Relaxed crystal structures

CaTeCl6 (R-3), relaxed in r2SCAN+rVV10:
{"group": "R-3", "cell": {"a": 6.436, "c": 17.98}, "sites": [["Ca", "3a", 0, 0, 0], ["Te", "3b", 0, 0, 0.5], ["Cl", "18f", 0.0024, 0.3537, 0.9142]]}

Cs2TeCl (C2/m), relaxed in r2SCAN+rVV10:
{"group": "C2/m", "cell": {"a": 7.363, "b": 7.413, "c": 14.017, "beta": 101.77}, "sites": [["Te", "4i", 0.1271, 0, 0.0873], ["Cs", "4i", 0.6467, 0, 0.1353], ["Cs", "4i", 0.2022, 0, 0.3718], ["Cl", "4i", 0.7046, 0, 0.3823]]}
